Relaxed structures from a DFT study of the aqueous equilibrium [GeCl2(OH)2(H2O)] ⇌ [GeCl2(OH)3]⁻ + H⁺

They can include metastable forms and fragments. Learned potentials proposed many of the starting structures.

A dissolved species (2 Cl, 1 Ge, 2 H and 2 O atoms, singlet), relaxed in B3LYP-D4 in a continuum of water:
7
pbc="F F F"
Ge 0.051 -0.054 -0.108
Cl 1.01 -1.975 -0.337
Cl 0.069 0.896 -2.05
O -1.583 -0.206 0.526
O 0.849 0.933 1.112
H -2.179 -0.713 -0.053
H 1.782 1.12 0.909

A dissolved species (2 Cl, 1 Ge, 4 H and 3 O atoms, singlet), relaxed in B3LYP-D4 in a continuum of water:
10
pbc="F F F"
Ge 0.154 0.261 -0.407
Cl 1.827 1.118 -1.677
Cl -1.469 0.607 -1.822
O -1.372 -0.508 0.895
O 0.775 -1.409 -0.313
O 0.307 1.394 0.961
H 1.006 2.048 0.791
H -1.055 -0.628 1.808
H 1.568 -1.512 -0.866
H -1.74 -1.37 0.631

A dissolved species (2 Cl, 1 Ge, 2 H and 2 O atoms, singlet), relaxed in B3LYP-D4 in a continuum of water:
7
pbc="F F F"
Ge 0.082 0.089 -0.254
Cl 0.261 2.235 -0.089
Cl 1.154 -0.532 -2.013
O -1.584 -0.416 -0.53
O 0.676 -0.708 1.204
H -2.167 -0.225 0.226
H 1.579 -0.443 1.454

A dissolved species (2 Cl, 1 Ge, 2 H and 2 O atoms, singlet), relaxed in B3LYP-D4 in a continuum of water:
7
pbc="F F F"
Ge 0.181 0.315 -0.104
Cl -0.615 1.824 -1.414
Cl 2.159 0.897 0.506
O 0.415 -1.231 -0.927
O -0.957 0.273 1.248
H -0.429 -1.64 -1.191
H -0.754 -0.437 1.883

A dissolved species (2 Cl, 1 Ge, 6 H and 4 O atoms, singlet), relaxed in B3LYP-D4 in a continuum of water:
13
pbc="F F F"
Ge -0.435 0.443 0.242
Cl -2.508 1.043 -0.49
Cl -0.343 1.879 2.007
O -0.263 -0.908 -1.401
O 1.465 -0.335 0.79
O 0.536 1.482 -0.899
O -0.974 -1.037 1.156
H -1.935 -1.009 1.282
H -0.117 -1.829 -1.125
H 2.15 -0.155 0.123
H 0.449 -0.688 -2.027
H 0.493 2.408 -0.614
H 1.481 -1.294 0.956

A dissolved species with 12 outer waters (2 Cl, 1 Ge, 26 H and 14 O atoms, singlet), relaxed in B3LYP-D4 in a continuum of water:
43
pbc="F F F"
Ge 0.953 -0.122 -2.691
Cl 2.331 1.339 -3.494
Cl 1.494 -2.054 -3.48
O -0.693 0.193 -3.226
O 1.003 -0.12 -0.935
H -1.022 1.093 -2.904
H 1.929 -0.148 -0.498
O 3.263 -0.25 0.286
H 3.142 -1.083 0.81
H 3.254 0.498 0.94
O -5.447 1.012 0.806
H -5.783 1.462 0.016
H -6.126 0.35 1.014
O 3.061 1.849 1.985
H 2.121 1.84 2.298
H 3.599 1.802 2.79
O -2.943 -0.105 0.465
H -2.903 -0.58 -0.401
H -3.851 0.271 0.547
O 0.419 1.834 2.71
H 0.191 1.037 3.213
H -0.077 1.748 1.857
O 5.171 -0.496 -1.703
H 4.531 -0.399 -0.96
H 5.957 -0.892 -1.299
O -0.816 1.583 0.276
H -0.147 0.982 -0.124
H -1.616 1.009 0.392
O 2.685 -2.607 1.527
H 2.642 -2.562 2.494
H 1.739 -2.609 1.223
O -1.635 -1.522 2.379
H -2.177 -0.982 1.75
H -1.206 -0.876 2.959
O -1.468 2.517 -2.231
H -1.293 2.31 -1.278
H -2.423 2.667 -2.29
O 0.169 -2.437 0.487
H 0.343 -1.645 -0.061
H -0.458 -2.126 1.183
O -2.592 -1.419 -1.917
H -1.945 -0.883 -2.428
H -3.373 -1.479 -2.487

A dissolved species with 12 outer waters (2 Cl, 1 Ge, 28 H and 15 O atoms, singlet), relaxed in B3LYP-D4 in a continuum of water:
46
pbc="F F F"
Ge -0.005 1.164 -1.57
Cl 1.624 2.407 -2.631
Cl -1.389 1.307 -3.283
O -1.468 0.161 -0.645
O 0.997 -0.32 -1.464
O -0.143 2.271 -0.181
H 0.426 3.087 -0.201
H -1.264 -0.166 0.295
H 1.943 -0.239 -1.775
H -1.863 -0.62 -1.136
O -1.008 -0.821 1.72
H -1.105 -0.188 2.476
H -0.063 -1.094 1.665
O 3.606 -0.535 -2.061
H 3.722 -1.117 -2.827
H 3.871 -1.08 -1.278
O 1.455 -1.739 0.885
H 1.279 -1.19 0.086
H 1.073 -2.621 0.642
O 4.134 -1.896 0.268
H 4.382 -2.826 0.155
H 3.194 -1.915 0.579
O -1.399 1.067 3.637
H -1.683 1.77 3.002
H -2.177 0.889 4.187
O -2.316 -3.116 0.797
H -2.537 -2.797 -0.102
H -1.956 -2.317 1.243
O 0.214 -4.047 0.007
H 0.212 -3.734 -0.922
H -0.692 -3.828 0.328
O -0.719 5.343 2.082
H -0.39 5.378 2.993
H -1.239 4.505 2.027
O 1.114 4.631 0.155
H 0.544 4.945 0.901
H 2.005 4.553 0.528
O -2.438 -2.01 -1.808
H -3.089 -1.916 -2.52
H -1.609 -2.358 -2.223
O -1.968 2.912 1.693
H -1.386 2.603 0.951
H -2.87 2.918 1.336
O 0.084 -2.703 -2.467
H 0.459 -1.83 -2.193
H 0.439 -2.888 -3.349

A dissolved species (2 Cl, 1 Ge, 3 H and 3 O atoms, charge -1, singlet), relaxed in B3LYP-D4 in a continuum of water:
9
pbc="F F F"
Ge -0.261 -0.201 -0.253
Cl 1.347 1.032 1.284
Cl -1.684 -1.29 -1.616
O -1.551 0.852 0.426
O 0.213 -1.697 0.623
O 0.751 0.395 -1.613
H -1.153 1.438 1.092
H 0.866 -1.463 1.305
H 1.472 0.935 -1.249

A dissolved species (2 Cl, 1 Ge, 3 H and 3 O atoms, charge -1, singlet), relaxed in B3LYP-D4 in a continuum of water:
9
pbc="F F F"
Ge 0.044 -0.023 0.123
Cl -0.848 0.378 -2.072
Cl 0.885 -0.416 2.249
O -0.802 -1.616 0.16
O -0.786 1.463 0.718
O 1.696 0.099 -0.591
H -1.284 -1.733 -0.676
H -1.258 1.876 -0.024
H 2.353 -0.027 0.113
